Relaxed structures: Fm-3m MnS(100) on I-42d AgInSe2(110)

4 cells of MnS(100) on 2 of AgInSe2(110), with [011] along [1-11]; the film is strained by +1.4% and −4.9% in the plane and +1.3% along its normal. The learned potential PET-MAD placed the film on the substrate, for up to three pairs of terminations. DFT then relaxed up to 6 Å on each side of the interface, with the rest of the substrate held and the rest of the film rigid, and the same atoms of each slab alone.

The interface (22 Ag, 22 In, 56 Mn, 56 S and 44 Se atoms), relaxed in r2SCAN+rVV10:
200
Lattice="7.312 0 0 2.9604 13.9615 0 0 0 56" pbc="T T F"
Se 2.698 6.185 7.569
Se 7.834 13.165 7.569
Se 7.332 2.693 8.118
Se 5.156 9.674 8.118
In 6.842 0.235 8.699
Ag 2.326 3.939 8.743
In 4.666 7.216 8.699
Ag 7.462 10.92 8.743
Ag 1.826 6.789 9.947
Ag 6.963 13.77 9.947
Se 6.456 6.192 10.242
Se 4.28 13.173 10.242
Se 3.831 2.529 10.325
In 6.206 3.61 10.251
Se 8.967 9.51 10.325
In 4.03 10.591 10.251
Ag 7.294 0.004 12.397
Se 7.407 2.654 12.373
In 2.56 3.462 12.394
Se 2.64 6.073 12.388
Ag 5.119 6.985 12.397
Se 5.231 9.635 12.373
In 7.696 10.443 12.394
Se 7.776 13.054 12.388
Se 3.74 2.599 14.535
Se 8.877 9.58 14.535
In 3.656 0 14.558
Ag 6.224 3.49 14.558
Se 6.336 6.127 14.581
In 1.48 6.981 14.558
Ag 4.048 10.471 14.558
Se 4.16 13.107 14.581
In 0 0 16.725
Se 7.396 2.599 16.748
Ag 2.568 3.49 16.725
Se 2.68 6.127 16.702
In 5.136 6.981 16.725
Se 5.221 9.58 16.748
Ag 7.704 10.471 16.725
Se 7.816 13.107 16.702
Ag 3.656 0 18.891
Se 3.768 2.636 18.914
In 6.224 3.49 18.891
Se 6.309 6.09 18.868
Ag 1.48 6.981 18.891
Se 8.904 9.617 18.914
In 4.048 10.471 18.891
Se 4.133 13.07 18.868
Se 7.424 2.636 21.035
Se 5.248 9.617 21.035
Ag 0 0 21.058
In 2.568 3.49 21.058
Se 2.653 6.09 21.081
Ag 5.136 6.981 21.058
In 7.704 10.471 21.058
Se 7.789 13.07 21.081
In 3.656 0 23.225
Se 3.74 2.599 23.202
Ag 6.224 3.49 23.225
Se 6.336 6.127 23.248
In 1.48 6.981 23.225
Se 8.877 9.58 23.202
Ag 4.048 10.471 23.225
Se 4.16 13.107 23.248
Se 2.65 6.039 25.336
Se 7.887 13.044 25.321
Se 7.419 2.6 25.394
In 5.09 6.945 25.372
Ag 7.579 10.352 25.38
In 3.013 13.96 25.41
Ag 2.631 3.346 25.495
Se 5.077 9.539 25.462
Ag 8.791 7.232 27.296
Se 4.476 12.998 27.358
Ag 4.061 0.126 27.547
Se 6.287 6.159 27.538
In 6.397 3.549 27.604
In 3.879 10.475 27.606
Se 3.913 2.745 27.701
Se 8.7 9.799 27.738
Ag 10.024 13.919 28.936
Ag 4.272 6.828 28.998
Se 7.606 2.476 29.605
In 2.541 3.826 29.62
Se 1.916 6.285 29.747
Se 5.075 9.411 29.667
In 7.246 10.815 29.718
Se 7.801 13.266 29.915
S 3.461 3.99 32.089
Mn 1.42 5.954 32.373
S 6.837 7.638 32.53
Mn 4.894 9.378 32.485
S 6.755 11.042 32.488
S 2.996 11.119 32.522
Mn 8.395 12.918 32.543
S 7.213 0.652 32.645
S 3.453 0.662 32.688
Mn 5.325 2.322 32.709
S 7.036 4.168 32.655
Mn 5.127 5.831 32.736
S 3.242 7.599 32.707
Mn 1.614 2.394 32.775
Mn 8.656 9.264 32.841
Mn 4.737 12.82 32.785
Mn 6.864 7.632 35.114
Mn 3.039 11.13 35.125
Mn 3.562 0.652 35.19
Mn 7.18 0.667 35.185
S 5.264 2.439 35.239
Mn 7.04 4.178 35.182
S 1.49 5.886 35.206
S 5.095 5.869 35.23
Mn 3.207 7.646 35.21
S 4.965 9.396 35.218
S 8.417 12.86 35.22
S 1.639 2.425 35.271
S 8.595 9.385 35.291
Mn 6.683 11.123 35.26
S 4.774 12.855 35.266
Mn 3.35 4.168 35.379
S 3.556 0.661 37.848
S 7.212 0.661 37.848
Mn 1.641 2.406 37.848
Mn 5.297 2.406 37.848
S 3.382 4.151 37.848
S 7.038 4.151 37.848
Mn 1.467 5.896 37.848
Mn 5.123 5.896 37.848
S 3.208 7.641 37.848
S 6.864 7.641 37.848
Mn 4.949 9.386 37.848
Mn 8.605 9.386 37.848
S 3.034 11.132 37.848
S 6.69 11.132 37.848
Mn 4.775 12.877 37.848
Mn 8.431 12.877 37.848
Mn 3.555 0.676 40.453
Mn 7.211 0.676 40.453
S 1.64 2.421 40.453
S 5.296 2.421 40.453
Mn 3.381 4.166 40.453
Mn 7.037 4.166 40.453
S 1.466 5.911 40.453
S 5.122 5.911 40.453
Mn 3.207 7.656 40.453
Mn 6.863 7.656 40.453
S 4.948 9.402 40.453
S 8.604 9.402 40.453
Mn 3.033 11.147 40.453
Mn 6.689 11.147 40.453
S 4.774 12.892 40.453
S 8.43 12.892 40.453
S 3.554 0.691 43.058
S 7.21 0.691 43.058
Mn 1.639 2.436 43.058
Mn 5.295 2.436 43.058
S 3.38 4.181 43.058
S 7.036 4.181 43.058
Mn 1.465 5.926 43.058
Mn 5.121 5.926 43.058
S 3.206 7.671 43.058
S 6.862 7.671 43.058
Mn 4.947 9.416 43.058
Mn 8.603 9.416 43.058
S 3.032 11.162 43.058
S 6.688 11.162 43.058
Mn 4.774 12.907 43.058
Mn 8.43 12.907 43.058
S 1.639 2.431 45.659
S 5.295 2.431 45.659
S 1.466 5.921 45.66
S 5.122 5.921 45.66
S 4.948 9.412 45.659
S 8.603 9.412 45.659
S 4.774 12.902 45.66
S 8.43 12.902 45.66
Mn 3.553 0.687 45.752
Mn 7.208 0.687 45.752
Mn 3.379 4.178 45.751
Mn 7.035 4.178 45.751
Mn 3.205 7.668 45.752
Mn 6.861 7.668 45.752
Mn 3.031 11.159 45.751
Mn 6.687 11.159 45.751
Mn 1.635 2.433 48.193
Mn 5.291 2.433 48.193
Mn 1.461 5.923 48.194
Mn 5.117 5.923 48.194
Mn 4.943 9.413 48.193
Mn 8.599 9.413 48.193
Mn 4.77 12.903 48.194
Mn 8.425 12.903 48.194
S 3.552 0.685 48.394
S 7.208 0.685 48.394
S 3.378 4.176 48.394
S 7.034 4.176 48.394
S 3.204 7.666 48.394
S 6.86 7.666 48.394
S 3.031 11.156 48.394
S 6.687 11.156 48.394

The strained slab of Fm-3m MnS(100) alone (56 Mn and 56 S atoms), relaxed in r2SCAN+rVV10:
112
Lattice="7.312 0 0 2.9604 13.9615 0 0 0 30.24" pbc="T T F"
S 3.541 0.63 7.201
S 7.197 0.63 7.201
S 3.367 4.121 7.201
S 7.023 4.121 7.201
S 3.193 7.611 7.201
S 6.85 7.611 7.201
S 3.02 11.101 7.201
S 6.676 11.101 7.201
Mn 5.291 2.349 7.425
Mn 1.635 2.35 7.425
Mn 1.461 5.84 7.425
Mn 5.117 5.84 7.425
Mn 4.943 9.331 7.425
Mn 8.599 9.331 7.425
Mn 4.769 12.821 7.425
Mn 8.425 12.821 7.425
Mn 3.545 0.676 9.809
Mn 7.201 0.676 9.81
Mn 3.371 4.166 9.809
Mn 7.027 4.166 9.81
Mn 3.197 7.657 9.809
Mn 6.853 7.656 9.809
Mn 3.023 11.147 9.81
Mn 6.679 11.147 9.81
S 1.633 2.408 9.92
S 5.289 2.408 9.92
S 1.46 5.898 9.921
S 5.116 5.898 9.92
S 4.942 9.388 9.92
S 8.598 9.388 9.92
S 4.768 12.879 9.921
S 8.424 12.879 9.92
S 3.549 0.644 12.516
S 7.205 0.644 12.516
Mn 1.634 2.389 12.516
Mn 5.29 2.389 12.516
S 3.375 4.134 12.516
S 7.031 4.134 12.516
Mn 1.461 5.879 12.516
Mn 5.116 5.879 12.516
S 3.201 7.625 12.516
S 6.857 7.625 12.516
Mn 4.943 9.37 12.516
Mn 8.598 9.37 12.516
S 3.028 11.115 12.516
S 6.684 11.115 12.516
Mn 4.769 12.86 12.516
Mn 8.425 12.86 12.516
Mn 3.549 0.659 15.121
Mn 7.205 0.659 15.121
S 1.634 2.404 15.121
S 5.29 2.404 15.121
Mn 3.375 4.149 15.121
Mn 7.031 4.149 15.121
S 1.46 5.894 15.121
S 5.116 5.894 15.121
Mn 3.201 7.639 15.121
Mn 6.857 7.639 15.121
S 4.942 9.385 15.121
S 8.598 9.385 15.121
Mn 3.027 11.13 15.121
Mn 6.683 11.13 15.121
S 4.768 12.875 15.121
S 8.424 12.875 15.121
S 3.548 0.674 17.726
S 7.204 0.674 17.726
Mn 1.633 2.419 17.726
Mn 5.289 2.419 17.726
S 3.374 4.164 17.726
S 7.03 4.164 17.726
Mn 1.459 5.909 17.726
Mn 5.115 5.909 17.726
S 3.2 7.654 17.726
S 6.856 7.654 17.726
Mn 4.941 9.4 17.726
Mn 8.597 9.4 17.726
S 3.026 11.145 17.726
S 6.682 11.145 17.726
Mn 4.767 12.89 17.726
Mn 8.423 12.89 17.726
S 1.633 2.414 20.327
S 5.289 2.414 20.327
S 1.459 5.904 20.327
S 5.115 5.904 20.327
S 4.941 9.395 20.327
S 8.597 9.395 20.327
S 4.768 12.885 20.327
S 8.423 12.885 20.327
Mn 3.546 0.67 20.42
Mn 7.202 0.67 20.42
Mn 3.372 4.161 20.418
Mn 7.028 4.161 20.418
Mn 3.198 7.651 20.42
Mn 6.854 7.651 20.42
Mn 3.025 11.142 20.418
Mn 6.681 11.142 20.418
Mn 1.629 2.416 22.861
Mn 5.285 2.416 22.861
Mn 1.455 5.906 22.861
Mn 5.111 5.906 22.861
Mn 4.937 9.396 22.861
Mn 8.593 9.396 22.861
Mn 4.763 12.887 22.861
Mn 8.419 12.887 22.861
S 3.546 0.668 23.062
S 7.202 0.668 23.062
S 3.372 4.159 23.061
S 7.028 4.159 23.061
S 3.198 7.649 23.062
S 6.854 7.649 23.062
S 3.024 11.14 23.061
S 6.68 11.14 23.061
